Relaxed crystal structures

AgAlTeS (Cc), relaxed in r2SCAN+rVV10:
{"group": "Cc", "cell": {"a": 8.501, "b": 8.539, "c": 6.846, "beta": 125.69}, "sites": [["Ag", "4a", 0, 0.1504, 0], ["Al", "4a", 0.038, 0.3914, 0.4975], ["Te", "4a", 0.1619, 0.1335, 0.7454], ["S", "4a", 0.1345, 0.3997, 0.2502]]}

AgInSeS (Cc), relaxed in r2SCAN+rVV10:
{"group": "Cc", "cell": {"a": 8.455, "b": 8.483, "c": 7.108, "beta": 126.01}, "sites": [["Ag", "4a", 0, 0.1516, 0], ["In", "4a", 0.0113, 0.3756, 0.5036], ["Se", "4a", 0.1329, 0.119, 0.7458], ["S", "4a", 0.1329, 0.3883, 0.2598]]}
